Relaxed structures from a DFT study of interstitial O in HfO2 (P21/c)

They can include metastable forms, forms that only their symmetry keeps from distorting, and reference structures, such as a clean host or a free molecule. Many lattices were held, and may come from another functional. Learned potentials proposed many of the starting structures, and made any amorphous part.

A supercell with the defect (48 Hf and 97 O atoms, charge -1, net moment 1 μB), relaxed in HSE06:
145
Lattice="-4.2489 10.3633 -5.2169 4.2489 10.3633 5.2169 11.0918 -5.1816 -5.2374" pbc="T T T"
Hf 7.904 5.295 -8.95
O 6.227 6.475 -7.982
O 6.603 3.832 -7.708
O 6.664 9.006 -7.723
O 8.498 0.916 -7.054
O 8.543 6.064 -7.073
O 3.373 6.077 -7.046
O 8.486 11.234 -7.035
Hf 5.088 4.977 -6.769
Hf 5.093 10.124 -6.748
Hf 7.327 2.399 -6.29
Hf 7.326 7.518 -6.341
Hf 2.164 7.569 -6.294
O 9.027 -1.711 -6.028
O 3.907 3.481 -6.025
O 3.91 8.638 -6.019
O 9.025 8.637 -6.022
O 8.939 3.559 -5.795
O 10.881 -3.942 -5.379
O 5.756 6.442 -5.357
O 10.832 11.596 -5.356
O 5.758 1.27 -5.346
O 10.845 1.269 -5.34
O 0.633 6.416 -5.316
O 10.863 6.433 -5.311
O 5.743 11.613 -5.329
O 0.667 11.66 -5.332
O 6.205 3.934 -5.089
O 1.155 9.088 -5.102
O 6.229 9.098 -5.116
O -1.34 9.904 -5.05
O 8.062 1.681 -4.407
O 2.952 6.886 -4.425
O 8.073 6.863 -4.442
O 2.949 12.078 -4.41
O 8.051 12.071 -4.424
O -2.212 12.159 -4.374
Hf 4.655 7.985 -4.152
Hf -0.535 8.07 -4.178
Hf 9.799 -2.406 -4.143
Hf 4.649 2.815 -4.139
Hf 9.753 2.805 -4.078
Hf 9.771 7.982 -4.137
Hf -0.459 13.169 -4.127
Hf 4.654 13.167 -4.13
Hf 9.76 13.176 -4.131
Hf 6.875 0.201 -3.68
Hf 11.992 0.218 -3.705
Hf 1.742 5.419 -3.694
Hf 6.879 5.393 -3.683
Hf 11.991 5.401 -3.684
Hf 1.752 10.575 -3.699
Hf 6.875 10.57 -3.699
Hf 11.987 10.592 -3.716
Hf 6.866 15.776 -3.686
O 8.6 -0.904 -3.405
O 3.463 4.303 -3.401
O 3.481 9.488 -3.411
O 8.589 9.475 -3.41
O 3.485 14.68 -3.42
O 8.563 14.664 -3.42
O 8.564 4.285 -3.319
O -1.854 9.092 -2.963
O 5.32 1.343 -2.724
O 10.434 1.313 -2.709
O 0.19 6.548 -2.721
O 5.319 6.517 -2.735
O 10.42 6.516 -2.711
O 0.172 11.674 -2.721
O 5.315 11.693 -2.725
O 10.426 11.687 -2.743
O 5.288 16.883 -2.711
O 5.778 -1.329 -2.498
O 10.898 3.846 -2.48
O 0.66 3.862 -2.487
O 5.781 3.853 -2.487
O 5.789 9.028 -2.5
O 10.906 9.031 -2.499
O 0.658 9.066 -2.493
O 0.661 14.187 -2.496
O 5.777 14.217 -2.491
O 2.522 0.996 -1.914
O 7.634 0.869 -1.807
O 2.502 6.068 -1.814
O 7.619 6.069 -1.791
O 12.732 6.055 -1.817
O 2.501 11.234 -1.81
O 7.627 11.24 -1.827
O 2.436 16.316 -1.799
Hf 4.157 -0.181 -1.497
Hf -0.898 4.985 -1.52
Hf 4.214 4.966 -1.53
Hf 9.334 4.971 -1.496
Hf 4.217 10.148 -1.536
Hf 9.342 10.155 -1.531
Hf -0.902 15.31 -1.518
Hf 4.209 15.327 -1.515
Hf -0.898 10.088 -1.441
Hf 1.32 2.396 -1.082
Hf 6.453 2.372 -1.087
Hf 11.559 2.366 -1.077
Hf 1.315 7.556 -1.093
Hf 6.443 7.567 -1.079
Hf 11.56 7.564 -1.077
Hf 1.32 12.721 -1.078
Hf 6.449 12.746 -1.096
Hf 1.287 17.871 -1.129
O 3.196 18.692 -1.088
O 3.038 3.488 -0.78
O 8.161 3.468 -0.777
O 13.265 3.466 -0.808
O 3.031 8.653 -0.802
O 8.157 8.654 -0.795
O 3.042 13.803 -0.805
O 4.873 6.446 -0.123
O 9.989 6.453 -0.095
O 4.875 11.624 -0.127
O 0.234 3.941 0.122
O 5.357 3.934 0.111
O 10.469 3.928 0.121
O 0.242 9.089 0.148
O 5.341 9.113 0.103
O 10.466 9.111 0.111
O 0.242 14.278 0.126
O 5.345 14.282 0.118
O 0.23 19.42 0.117
O 2.063 17.25 0.735
O 2.071 6.897 0.792
O 7.166 6.922 0.827
O 12.317 6.89 0.783
O 2.072 12.075 0.808
O 7.194 12.088 0.75
Hf 3.781 7.995 1.069
Hf 8.886 8.017 1.107
Hf 3.78 13.175 1.085
Hf 6.011 5.384 1.514
Hf 6.004 10.612 1.499
O 2.62 4.327 1.814
O 2.61 9.486 1.818
O 7.724 9.547 1.776
O 2.607 14.682 1.811
O 4.431 6.519 2.485
O 4.424 11.703 2.48
O 4.931 9.038 2.724
Hf 3.362 10.146 3.704
